Relaxed structures: amorphous Ge19S64Te17

A learned potential made each cell by melting and quenching, and DFT then relaxed it at 0 K.

A cell of the glass, with its volume free (Ge19S64Te17), relaxed in r2SCAN+rVV10:
100
Lattice="14.269 0 0 0 14.269 0 0 0 14.269" pbc="T T T"
Te 5.966 5.221 0.223
S 2.053 3.391 0.295
Ge 0.507 5.06 0.257
Te 3.136 7.879 0.778
S 13.803 11.645 0.925
S 10.582 13.395 1.117
S 11.002 3.683 1.639
S 7.542 0.933 1.726
S 4.582 13.209 2.043
Ge 11.889 11.897 2.116
S 10.557 5.629 2.158
S 14.133 5.461 2.376
S 10.81 9.938 2.365
Te 2.028 2.68 2.61
Ge 8.934 13.694 2.637
S 14.053 1.793 2.706
S 5.037 8.995 2.738
Te 2.439 13.869 2.741
Ge 12.859 3.701 2.896
Te 0.809 8.861 2.926
S 7.728 11.8 2.895
S 8.311 8.07 3.532
S 1.955 10.857 3.635
Te 6.431 6.608 3.833
Ge 5.976 12.85 3.822
S 12.625 12.554 4.142
S 11.83 0.189 4.181
S 2.965 5.891 4.327
Ge 3.945 10.004 4.327
Ge 10.286 5.248 4.409
S 9.852 0.054 4.621
S 6.824 0.355 4.773
S 12.053 3.936 4.947
Te 7.981 4.311 4.88
S 0.11 8.161 5.133
Te 4.538 1.45 5.284
S 4.889 11.736 5.39
S 11.015 7.051 5.55
Ge 9.145 8.273 5.602
Ge 2.094 7.363 5.78
S 2.205 2.638 5.955
S 10.008 10.31 5.964
Ge 2.996 4.661 6.233
S 8.265 11.369 6.158
S 3.616 8.909 6.267
S 5.134 4.792 6.926
S 13.641 2.121 7.037
S 7.624 7.667 7.111
S 11.735 1.458 7.474
S 1.779 6.033 7.526
Te 5.385 2.535 7.68
S 8.057 0.386 7.814
Te 0.589 10.033 7.793
S 1.751 13.836 8.03
S 7.614 11.119 8.086
S 12.563 9.407 8.246
Te 12.59 7.033 8.444
Ge 0.609 1.341 8.764
S 10.864 12.577 8.823
Te 9.118 7.104 8.983
Ge 8.64 12.882 9.036
Te 8.338 2.334 9.252
S 1.921 3.115 9.371
S 4.253 12.013 9.455
Ge 11.805 2.003 9.629
S 12.048 4.245 9.769
Ge 2.133 12.615 9.857
S 0.919 10.775 10.095
S 13.519 0.851 10.474
S 7.255 6.259 10.452
S 13.837 7.022 10.589
S 5.069 0.944 10.746
S 10.019 1.436 10.777
S 6.564 9.659 10.769
Ge 13.694 4.864 11.144
Te 11.47 12.033 11.054
S 7.92 13.053 11.143
S 1.278 3.576 11.235
S 10.1 10.018 11.157
Ge 4.686 10.769 11.257
S 8.349 4.845 11.389
S 3.274 9.058 11.659
Ge 8.095 10.931 11.764
S 1.867 13.68 11.809
Ge 4.025 13.99 12.302
S 5.087 4.46 12.379
Ge 5.548 2.261 12.504
S 7.752 2.029 12.974
S 4.482 7.997 12.962
S 4.923 12.089 13.048
S 12.978 4.556 13.272
S 13.376 10.53 13.486
S 1.259 6.924 13.648
Te 8.755 5.361 13.757
S 12.748 8.644 13.912
S 7.725 0.3 14.011
S 4.282 1.173 13.983
Te 7.988 8.24 13.977
S 7.816 10.853 13.978
Te 10.454 9.677 14.203

A cell of the glass, with its volume free (Ge19S64Te17), relaxed in r2SCAN+rVV10:
100
Lattice="14.2336 0 0 0 14.2336 0 0 0 14.2336" pbc="T T T"
S 1.271 8.333 0.002
S 8.132 3.586 0.288
S 4.737 8.957 0.435
Te 3.291 0.982 0.585
Ge 1.015 10.422 0.767
S 5.028 2.638 0.916
S 5.508 12.303 0.895
S 0.598 4.779 1.026
Te 11.519 5.889 1.023
S 13.088 10.935 1.113
S 13.878 1.075 1.275
Te 4.145 4.81 1.323
Te 8.366 1.572 1.632
S 11.44 3.601 1.757
Ge 13.623 3.167 2.055
S 9.054 9.12 2.104
S 8.708 12.387 2.27
Te 12.113 0.276 2.726
S 1.935 10.715 2.764
S 9.877 10.822 2.904
Ge 6.569 12.009 2.867
S 13.858 7.819 3.079
S 3.314 7.515 3.309
S 6.888 6.673 3.387
S 9.119 2.396 3.776
S 5.914 10.108 3.82
Te 2.686 0.992 3.864
Ge 7.678 8.706 3.879
Ge 1.536 8.779 3.857
S 6.01 13.786 4.112
S 0.115 3.119 4.22
S 4.444 4.494 4.358
S 4.043 13.324 4.536
S 7.462 3.213 4.665
S 13.258 6.666 4.659
Ge 13.32 1.214 4.816
Te 10.964 7.869 4.932
Ge 7.893 5.418 4.957
S 10.131 5.529 4.965
Te 3.035 6.341 5.427
Te 3.873 2.636 5.736
S 8.715 8.858 5.798
S 0.314 13.834 5.838
S 1.661 8.819 6.024
S 11.141 12.059 5.95
S 11.787 1.392 6.429
Te 7.897 13.068 6.578
S 6.671 5.76 6.812
Ge 12.578 13.564 6.853
S 12.416 4.829 7.288
Te 5.014 8.585 7.343
Te 12.291 8.553 7.275
Te 3.543 11.01 7.315
S 8.685 2.804 7.728
S 5.935 13.877 7.657
Ge 10.747 11.711 8.133
S 1.07 3.412 8.261
Ge 7.77 4.749 8.457
S 6.872 9.35 8.709
S 10.614 9.543 8.66
S 4.987 12.393 8.703
S 8.96 12.81 8.813
Ge 13.932 5.007 8.921
S 12.586 12.767 8.916
Ge 11.065 4.538 9.043
S 9.464 6.064 9.139
S 10.071 2.539 9.233
S 4.112 5.162 9.194
S 0.816 6.949 9.312
S 3.748 1.488 9.395
Ge 2.776 3.46 9.702
S 2.082 12.796 10.21
Te 6.122 4.709 10.472
S 12.573 4.687 10.68
Ge 6.033 9.24 10.742
S 0.459 10.002 10.829
S 4.019 8.351 11.005
Ge 2.687 0.505 11.106
S 1.055 6.629 11.32
S 7.639 1.584 11.607
S 0.92 1.753 11.684
S 2.024 3.483 11.838
S 5.955 11.289 11.779
Ge 0.991 11.885 11.886
S 11.414 10.183 12.111
S 7.125 7.97 12.303
Ge 0.097 8.406 12.328
S 13.485 13.187 12.32
Te 9.289 3.186 12.463
Te 8.896 12.461 12.622
S 4.192 0.194 12.704
S 12.096 8.405 12.838
Ge 4.93 7.59 12.916
S 7.461 0.154 13.015
S 4.018 5.614 13.183
Ge 12.236 11.799 13.496
S 2.244 11.773 13.728
S 13.408 5.324 13.872
Te 6.605 10.426 13.978
S 10.671 13.257 14.101

A cell of the glass, with its volume free (Ge19S64Te17), relaxed in r2SCAN+rVV10:
100
Lattice="14.2003 0 0 0 14.2003 0 0 0 14.2003" pbc="T T T"
S 0.939 4.859 0.109
S 0.974 8.647 0.219
Ge 10.377 0.796 0.333
Te 12.624 4.807 0.313
S 8.671 2.231 0.517
S 1.973 13.838 0.508
Ge 4.177 13.481 0.667
S 6.734 5.368 1.036
Ge 8.207 7.065 1.02
S 1.651 3.242 1.101
S 7.25 9.105 1.143
S 9.65 13.022 1.083
S 5.39 1.074 1.207
Te 11.47 8.448 1.353
S 12.002 1.649 1.626
S 13.231 14.191 1.809
S 4.513 11.726 2.066
S 9.946 6.785 2.356
S 3.599 6.54 2.533
S 6.407 12.15 2.688
Te 0.587 11.214 2.781
Ge 5.603 5.656 2.947
S 2.467 0.589 3.367
S 13.086 4.073 3.706
S 5.226 3.667 3.879
Te 2.238 4.971 3.873
S 7.119 6.92 4.042
S 11.008 3.981 4.059
Te 7.509 2.86 4.23
Te 12.774 9.953 4.19
Te 0.037 14.002 4.156
Te 10.621 1.691 4.629
S 6.282 12.917 4.599
S 8.594 10.218 4.919
Te 0.477 6.727 5.028
S 11.919 13.216 5.021
S 4.935 9.556 5.25
S 2.896 0.831 5.336
Te 0.008 2.656 5.295
Ge 6.613 10.962 5.668
Ge 6.036 7.672 5.815
S 12.678 11.588 5.988
S 1.902 8.388 6.1
S 10.792 7.69 6.158
Te 3.382 12.797 6.219
Te 8.236 4.487 6.257
S 4.704 6.021 6.406
Ge 9.15 9.096 6.762
S 10.963 2.379 6.987
S 5.826 1.512 7.087
S 8.689 13.827 7.195
Ge 3.059 7.092 7.467
S 7.445 7.888 7.549
S 1.604 12.42 7.794
S 6.4 11.288 7.855
S 12.557 5.207 7.964
Ge 11.727 7.289 8.173
Te 6.942 3.017 8.291
S 10.027 10.496 8.266
S 1.889 5.414 8.379
S 13.195 8.949 8.416
Ge 8.399 11.998 8.491
Te 9.664 1.27 8.664
Te 13.61 1.435 8.807
S 1.798 1.719 8.899
S 3.95 8.295 9.136
Ge 2.286 13.797 9.402
S 3.397 4.725 9.603
S 4.502 13.765 9.642
S 9.544 5.427 9.723
Te 11.559 4.076 9.894
S 10.306 7.314 9.918
Ge 4.174 6.601 10.561
Ge 13.688 8.89 10.599
S 7.308 9.288 10.624
S 8.14 12.413 10.7
S 1.471 9.868 11.002
S 6.263 6.052 11.083
Ge 13.733 0.391 11.229
S 0.109 6.818 11.226
S 1.216 13.144 11.266
S 8.709 10.592 11.426
Ge 4.696 0.328 11.719
S 11.835 13.447 11.763
S 6.72 1.301 11.858
S 12.197 9.772 11.956
S 10.648 0.839 12.282
S 3.428 2.086 12.257
Ge 6.944 7.831 12.294
Ge 1.577 8.095 12.336
S 3.487 7.049 12.641
S 13.96 1.969 12.776
S 4.81 12.648 12.903
S 8.881 7.087 13.069
Ge 1.772 1.626 13.685
S 12.119 6.94 13.701
Ge 7.129 0.776 14.004
S 5.73 8.67 14.033
S 8.054 12.891 13.986
Te 13.604 10.466 14.051

A cell of the glass, with its volume free (Ge19S64Te17), relaxed in r2SCAN+rVV10:
100
Lattice="14.2402 0 0 0 14.2402 0 0 0 14.2402" pbc="T T T"
S 10.425 4.996 0.144
Te 8.193 1.657 0.205
S 1.495 9.323 0.547
S 13.949 10.328 0.595
Te 6.139 9.047 0.706
S 10.533 10.086 0.771
S 1.587 13.57 0.951
S 3.534 6.109 1.356
S 6.433 2.434 1.632
Te 8.847 11.567 1.652
Te 1.388 2.998 1.777
Te 14.134 0.75 2.011
Ge 11.145 5.979 2.023
S 12.706 7.573 1.956
S 5.919 13.119 1.954
Te 5.78 6.094 2.224
S 4.368 10.077 2.246
S 10.312 13.257 2.64
Ge 11.405 9.246 2.668
S 11.565 2.692 2.796
S 9.234 6.913 2.773
S 2.487 6.68 3.036
S 12.355 4.526 3.242
Te 7.385 0.96 3.358
S 5.181 4.304 3.787
S 12.671 10.718 3.784
S 2.938 14.153 3.886
S 9.923 8.334 4.087
S 4.961 9.41 4.063
S 1.754 3.195 4.196
Ge 3.106 4.939 4.342
S 6.854 10.12 4.346
Te 1.85 12.069 4.338
S 8.727 2.842 4.444
S 10.603 2.083 4.517
Te 10.989 12.176 4.685
S 6.79 12.026 5.128
S 6.175 1.193 5.468
Ge 4.116 0.274 5.731
S 7.266 6.878 5.848
S 1.295 8.574 5.848
S 0.572 12.734 6.263
S 13.706 5.463 6.497
S 3.291 5.557 6.478
S 13.961 1.818 6.946
S 3.525 2.081 6.899
Ge 1.378 6.581 6.873
S 10.04 4.866 7.018
S 4.172 12.687 6.99
S 8.864 10.057 7.198
Ge 6.978 11.274 7.268
Ge 7.99 5.572 7.491
Ge 7.404 8.402 7.483
S 5.549 9.599 7.711
S 6.578 3.905 7.885
S 12.982 10.022 7.908
Ge 2.125 12.588 7.884
S 9.965 1.491 8.049
Ge 13.836 3.796 7.997
Ge 0.846 9.244 7.959
Ge 1.67 1.706 8.067
S 10.539 12.392 8.472
Ge 10.302 3.548 8.807
Te 11.656 8.298 8.91
S 2.288 10.644 8.942
S 6.921 12.778 8.912
S 1.309 7.311 8.979
S 1.474 3.624 9.205
S 8.028 7.073 9.154
S 1.887 14.192 9.429
Ge 10.793 0.085 9.59
S 12.319 3.954 9.643
Ge 8.835 12.171 9.893
S 12.918 0.29 10.071
Ge 6.952 3.78 10.07
S 5.992 1.831 10.527
S 9.101 4.091 10.624
S 8.676 10.199 10.922
Te 11.047 9.693 11.213
S 5.815 5.328 11.295
S 9.383 13.851 11.282
S 14.155 8.771 11.479
S 3.57 8.624 11.821
Te 13.51 6.286 11.99
S 1.67 11.753 12.193
Ge 12.819 0.738 12.278
S 0.36 2.033 12.617
Te 4.802 2.453 12.57
Ge 1.669 9.531 12.568
Te 5.17 10.201 12.686
S 11.087 1.976 12.765
Te 10.55 6.98 12.792
S 6.979 5.567 13.002
S 7.898 7.372 13.05
S 4.502 0.192 13.158
S 12.558 13.041 13.391
Te 12.952 3.732 13.521
Ge 0.34 12.285 13.895
S 0.404 5.696 14.006
Te 6.661 13.464 14.032

A cell of the glass, with its volume free (Ge19S64Te17), relaxed in r2SCAN+rVV10:
100
Lattice="14.4136 0 0 0 14.4136 0 0 0 14.4136" pbc="T T T"
S 11.927 12.28 0.031
S 10.409 8.784 0.354
S 13.993 9.315 0.419
S 13.653 4.093 0.87
S 6.078 5.551 0.858
S 9.794 0.814 1.08
S 6.277 1.525 1.203
Te 4.008 4.385 1.509
S 0.988 12.261 1.491
S 9.026 7.985 1.643
Ge 12.185 9.091 1.726
Ge 0.299 14.362 1.695
Ge 7.356 9.508 1.813
S 2.131 7.429 2.019
S 2.024 1.308 2.155
Ge 8.179 1.654 2.383
S 12.656 7.118 2.65
S 4.809 13.207 2.627
S 8.883 3.766 2.656
S 7.827 11.448 2.837
S 3.211 6.004 3.049
S 6.128 8.192 3.192
S 13.182 0.09 3.297
S 11.672 10.61 3.289
Ge 0.327 7.574 3.38
Ge 3.17 0.016 3.551
S 7.411 4.641 3.854
S 0.72 9.663 4.054
S 8.03 0.424 4.242
Ge 5.942 14.115 4.332
S 5.176 9.567 4.391
S 1.988 12.895 4.646
Ge 6.924 10.884 4.801
S 4.46 1.294 4.853
Ge 13.176 10.242 4.913
Ge 14.382 13.754 5.031
Te 11.581 3.493 5.058
S 8.435 5.89 5.085
S 0.285 6.114 5.069
S 8.56 9.947 6.029
S 6.063 12.592 5.97
S 13.281 12.127 6.096
S 9.718 2.657 6.254
S 9.685 11.625 6.272
S 14.284 0.972 6.534
Te 2.138 6.54 6.507
S 12.406 8.807 6.46
Ge 8.639 4.527 6.881
Te 13.228 4.131 7.309
S 6.57 3.817 7.407
S 1.67 8.685 7.489
Ge 13.952 8.819 8.093
S 5.828 7.284 8.312
S 9.803 5.696 8.415
Te 8.472 12.51 8.354
Te 0.945 14.28 8.432
S 10.273 14.273 8.4
S 4.14 1.697 8.537
S 11.851 13.189 9.009
Te 11.33 3.904 9.132
S 14.134 10.843 9.102
S 4.259 12.55 9.137
Te 7.651 8.596 9.169
S 2.242 1.638 9.34
S 12.978 7.211 9.296
S 7.331 0.322 9.423
Te 5.847 5.108 9.351
Ge 5.178 0.063 9.693
S 9.558 11.026 9.903
Te 5.71 10.867 10.377
S 3.904 9.49 10.468
S 1.361 5.207 10.636
Te 8.284 3.146 10.924
S 12.149 13.464 10.998
Ge 14.26 6.759 11.076
Ge 14.138 10.217 11.224
S 1.092 8.522 11.625
Te 9.545 5.509 11.831
S 12.002 9.66 11.817
S 4.671 0.561 11.852
S 9.896 1.626 11.894
S 13.059 3.131 12.074
Te 5.018 7.219 12.105
Te 7.238 8.888 12.243
Te 10.835 11.725 12.198
S 0.597 11.874 12.4
S 12.886 6.712 12.841
Te 2.357 5.046 12.888
S 7.917 13.285 12.976
Te 5.506 13.137 13.094
S 2.105 2.675 13.158
S 6.207 5.395 13.27
Ge 12.35 4.666 13.524
Ge 8.623 0.936 13.576
Ge 14.386 2.605 13.792
S 6.988 2.415 13.879
S 10.181 4.772 14.034
S 13.748 0.524 14.2
S 6.459 10.19 14.345
Ge 13.998 11.486 14.36

A cell of the glass, with its volume free (Ge19S64Te17), relaxed in r2SCAN+rVV10:
100
Lattice="14.4287 0 0 0 14.4287 0 0 0 14.4287" pbc="T T T"
Ge 6.731 13.505 0.633
S 7.666 6.56 0.693
S 12.312 7.356 0.764
S 7.812 11.542 0.773
S 4.083 6.924 0.857
S 7.832 0.986 1.062
S 14.334 1.992 1.146
S 0.879 8.744 1.739
S 4.767 13.313 1.671
S 7.051 4.946 1.817
Te 14.294 6.569 1.956
S 10.515 13.335 2.292
Ge 4.978 5.61 2.424
S 3.839 3.664 2.464
Te 1.552 0.82 2.583
Ge 8.794 11.922 2.727
Ge 8.904 0.351 2.922
Te 11.933 1.988 3.036
S 12.231 4.36 2.959
S 13.765 12.528 3.219
S 12.844 10.705 3.312
Te 5.509 2.297 3.521
S 9.352 10.07 3.768
S 7.566 13.344 3.987
S 9.645 2.069 4.07
S 4.751 6.78 4.305
S 2.661 9.895 4.482
Ge 11.182 10.947 4.8
Te 0.926 2.07 4.877
Te 2.407 5.84 4.911
S 11.227 6.973 4.931
S 0.56 12.694 4.859
Ge 12.51 5.122 5.086
Te 1.073 8.284 5.231
S 7.982 5.119 5.55
S 10.888 12.988 5.66
S 4.287 12.627 5.909
Te 4.95 2.88 6.131
S 14.42 5.292 6.089
Ge 9.935 5.831 6.364
Te 14.181 14.42 6.376
S 11.158 3.947 6.453
Ge 3.089 10.878 6.457
S 11.576 9.878 6.722
Te 6.197 6.102 6.827
Te 3.395 0.456 6.98
Te 7.753 1.812 7.492
Ge 10.809 11.8 7.563
S 1.201 11.142 7.684
S 4.024 9.374 7.898
S 8.624 11.698 8.025
S 10.094 7.048 8.22
Te 14.342 2.622 8.554
Te 2.586 2.981 8.619
S 9.494 0.546 8.696
S 0.983 7.363 8.664
S 5.066 14.237 8.696
Ge 1.983 9.374 8.783
S 6.871 5.266 9.079
S 12.148 12.768 9.072
S 6.034 1.501 9.208
S 7.144 8.728 9.479
Ge 8.333 6.852 9.578
S 10.265 3.892 9.682
Ge 8.636 10.337 9.779
S 10.724 9.676 10.239
S 14.343 0.783 10.338
Ge 9.777 1.833 10.442
S 1.767 0.081 10.47
Te 4.002 5.875 10.726
Ge 0.852 7.579 10.889
Ge 11.348 11.716 10.883
S 1.685 9.647 10.982
S 13.147 7.718 11.535
Te 3.039 1.821 11.604
S 11.515 1.126 11.726
S 7.949 2.204 11.716
Ge 10.116 4.777 11.691
S 9.15 6.768 11.685
S 4.433 11.251 11.72
S 8.042 11.383 11.657
S 9.516 12.818 11.673
S 1.848 5.876 11.923
S 4.549 9.261 11.907
S 13.027 11.664 12.363
S 12.241 4.573 12.469
S 5.463 5.13 12.464
S 6.31 8.835 12.995
S 2.965 11.987 12.999
S 6.033 13.939 12.995
S 8.942 3.352 13.094
Ge 13.3 8.586 13.602
S 12.139 10.521 13.82
S 2.758 1.022 13.936
Ge 5.816 6.865 13.882
Ge 4.051 13.671 13.99
Te 11.164 1.53 14.136
S 1.045 8.877 14.129
S 11.918 3.929 14.326
S 13.445 0.528 14.409
